Relaxed structures from a DFT study of cleavage through a sheet of Y on Al sites in the (111) plane of Al (Fm-3m); 3.63 Y per nm² or 1 per 4 primitive cells of the plane, neutral cell, cut between atomic planes 2.30 Å apart

They can include metastable forms, forms that only their symmetry keeps from distorting, and reference structures, such as a clean host or a free molecule. Many lattices were held, and may come from another functional. Learned potentials proposed many of the starting structures, and made any amorphous part.

A slab (27 Al and 1 Y atoms), relaxed in r2SCAN with the first 4 atoms held:
28
Lattice="5.6401 0 0 2.82 4.8844 0 0 0 26.3" pbc="T T F"
Al 1.409 0.812 13.158
Al 4.229 0.812 13.158
Al 2.819 3.254 13.158
Al 5.639 3.254 13.158
Al 1.409 0.812 6.213
Al 4.229 0.814 6.212
Al 2.821 3.253 6.212
Al 5.637 3.253 6.212
Al 2.819 1.626 8.536
Al 5.64 1.626 8.536
Al 4.229 4.068 8.536
Al 7.049 4.068 8.537
Al 1.409 2.437 10.84
Al 4.229 2.44 10.837
Al 2.822 4.884 10.84
Al 5.637 4.884 10.84
Al 2.811 1.621 15.462
Al 5.647 1.621 15.462
Al 4.229 4.077 15.462
Al 7.049 4.068 15.484
Al 4.229 2.44 17.713
Al 0.014 0.006 17.791
Al 2.804 0.006 17.791
Al 1.409 2.423 17.791
Al 4.229 0.834 20.021
Al 2.838 3.243 20.021
Al 5.62 3.243 20.021
Y 1.409 0.812 20.692

A periodic cell of the crystal with a sheet of the guest (Al27Y), relaxed in r2SCAN with its height free:
{"group": "R-3m", "cell": {"a": 5.64, "c": 49.265}, "sites": [["Al", "6c", 0, 0, 0.1429], ["Al", "6c", 0, 0, 0.2852], ["Al", "6c", 0, 0, 0.4303], ["Al", "9e", 0, 0.5, 0], ["Al", "18h", 0.0002, 0.5001, 0.8567], ["Al", "18h", 0.0018, 0.5009, 0.4298], ["Al", "18h", 0.0047, 0.5023, 0.283], ["Y", "3a", 0, 0, 0]]}
